Relaxed structures: MgLa2Co2

Films of MgLa2Co2 with (010) faces were cut to different thicknesses. Each has the bulk's composition, and bare surfaces. Indices refer to the conventional cell of the ordered crystal (Immm). The in-plane lattice was held at the bulk's, and all atoms relaxed.

MgLa2Co2 (Immm), relaxed in PBEsol:
{"group": "Immm", "cell": {"a": 4.324, "b": 5.706, "c": 8.492}, "sites": [["Co", "4g", 0, 0.3028, 0], ["La", "4i", 0, 0, 0.2915], ["Mg", "2b", 0, 0.5, 0.5]]}

MgLa2Co2 (Immm), relaxed in r2SCAN+rVV10:
{"group": "Immm", "cell": {"a": 4.406, "b": 5.754, "c": 8.541}, "sites": [["Co", "4g", 0, 0.3081, 0], ["La", "4i", 0, 0, 0.2898], ["Mg", "2b", 0, 0.5, 0.5]]}

The (010) surface of MgLa2Co2 (Immm), 5.7 Å film, relaxed in r2SCAN:
10
Lattice="8.5979 0 0 0 4.4175 0 0 0 18.1041" pbc="T T F"
Mg 4.299 0 7.331
Co 0 0 7.351
La 1.69 2.209 7.59
La 6.908 2.209 7.59
Co 4.299 2.209 8.58
Co 0 0 9.524
La 2.609 0 10.514
La 5.989 0 10.514
Mg 0 2.209 10.773
Co 4.299 2.209 10.753

The (010) surface of MgLa2Co2 (Immm), 5.7 Å film, relaxed in PBEsol:
10
Lattice="8.4919 0 0 0 4.3243 0 0 0 18.1041" pbc="T T F"
Co 0 0 7.347
Mg 4.246 0 7.276
La 1.652 2.162 7.629
La 6.84 2.162 7.629
Co 4.246 2.162 8.571
Co 0 0 9.533
La 2.594 0 10.476
La 5.898 0 10.476
Mg 0 2.162 10.828
Co 4.246 2.162 10.757

The (010) surface of MgLa2Co2 (Immm), 5.7 Å film, relaxed in r2SCAN+rVV10:
10
Lattice="8.5417 0 0 0 4.4053 0 0 0 18.1041" pbc="T T F"
Mg 4.271 0 7.302
Co 0 0 7.368
La 1.677 2.203 7.604
La 6.865 2.203 7.604
Co 4.271 2.203 8.562
Co 0 0 9.542
La 2.594 0 10.5
La 5.948 0 10.5
Co 4.271 2.203 10.736
Mg 0 2.203 10.802

The (010) surface of MgLa2Co2 (Immm), 8.6 Å film, relaxed in r2SCAN:
15
Lattice="8.5979 0 0 0 4.4175 0 0 0 20.9577" pbc="T T F"
Co 0 0 6.937
La 1.688 2.209 7.386
La 6.91 2.209 7.386
Mg 4.299 0 7.785
Co 0 0 9.094
Co 4.299 2.209 9.344
La 2.39 0 10.479
La 6.208 0 10.479
Mg 0 2.209 10.479
Co 4.299 2.209 11.613
Co 0 0 11.864
Mg 4.299 0 13.173
La 1.688 2.209 13.571
La 6.91 2.209 13.571
Co 0 0 14.021

The (010) surface of MgLa2Co2 (Immm), 8.6 Å film, relaxed in PBEsol:
15
Lattice="8.4919 0 0 0 4.3243 0 0 0 20.9577" pbc="T T F"
Co 0 0 6.939
La 1.659 2.162 7.425
La 6.833 2.162 7.425
Mg 4.246 0 7.77
Co 0 0 9.107
Co 4.246 2.162 9.331
La 2.394 0 10.479
La 6.098 0 10.479
Mg 0 2.162 10.479
Co 4.246 2.162 11.627
Co 0 0 11.85
Mg 4.246 0 13.188
La 1.659 2.162 13.533
La 6.833 2.162 13.533
Co 0 0 14.018

The (010) surface of MgLa2Co2 (Immm), 8.6 Å film, relaxed in r2SCAN+rVV10:
15
Lattice="8.5417 0 0 0 4.4053 0 0 0 20.9577" pbc="T T F"
Co 0 0 6.946
La 1.68 2.203 7.399
La 6.861 2.203 7.399
Mg 4.271 0 7.779
Co 0 0 9.102
Co 4.271 2.203 9.344
La 2.379 0 10.479
La 6.163 0 10.479
Mg 0 2.203 10.479
Co 4.271 2.203 11.614
Co 0 0 11.856
Mg 4.271 0 13.179
La 1.68 2.203 13.559
La 6.861 2.203 13.559
Co 0 0 14.012

The (010) surface of MgLa2Co2 (Immm), 11.4 Å film, relaxed in r2SCAN:
20
Lattice="8.5979 0 0 0 4.4175 0 0 0 23.8113" pbc="T T F"
Co 0 0 7.198
Mg 4.299 0 7.54
La 1.655 2.209 7.492
La 6.943 2.209 7.492
Co 4.299 2.209 9.028
Co 0 0 9.388
La 2.485 0 10.375
La 6.113 0 10.375
Mg 0 2.209 10.65
Co 4.299 2.209 11.278
Co 0 0 12.533
Mg 4.299 0 13.161
La 1.814 2.209 13.436
La 6.784 2.209 13.436
Co 4.299 2.209 14.424
Co 0 0 14.784
La 2.644 0 16.319
La 5.954 0 16.319
Mg 0 2.209 16.271
Co 4.299 2.209 16.614

The (010) surface of MgLa2Co2 (Immm), 11.4 Å film, relaxed in PBEsol:
20
Lattice="8.4919 0 0 0 4.3243 0 0 0 23.8113" pbc="T T F"
Co 0 0 7.203
La 1.624 2.162 7.539
La 6.868 2.162 7.539
Mg 4.246 0 7.57
Co 4.246 2.162 9.096
Co 0 0 9.409
La 2.458 0 10.382
La 6.034 0 10.382
Mg 0 2.162 10.683
Co 4.246 2.162 11.367
Co 0 0 12.444
Mg 4.246 0 13.128
La 1.788 2.162 13.43
La 6.704 2.162 13.43
Co 4.246 2.162 14.402
Co 0 0 14.715
Mg 0 2.162 16.241
La 2.622 0 16.272
La 5.87 0 16.272
Co 4.246 2.162 16.608

The (010) surface of MgLa2Co2 (Immm), 11.4 Å film, relaxed in r2SCAN+rVV10:
20
Lattice="8.5417 0 0 0 4.4053 0 0 0 23.8113" pbc="T T F"
Co 0 0 7.221
Mg 4.271 0 7.546
La 1.646 2.203 7.518
La 6.896 2.203 7.518
Co 4.271 2.203 9.043
Co 0 0 9.411
La 2.468 0 10.384
La 6.074 0 10.384
Mg 0 2.203 10.662
Co 4.271 2.203 11.294
Co 0 0 12.518
Mg 4.271 0 13.149
La 1.803 2.203 13.428
La 6.739 2.203 13.428
Co 4.271 2.203 14.4
Co 0 0 14.768
La 2.625 0 16.293
La 5.917 0 16.293
Mg 0 2.203 16.266
Co 4.271 2.203 16.59
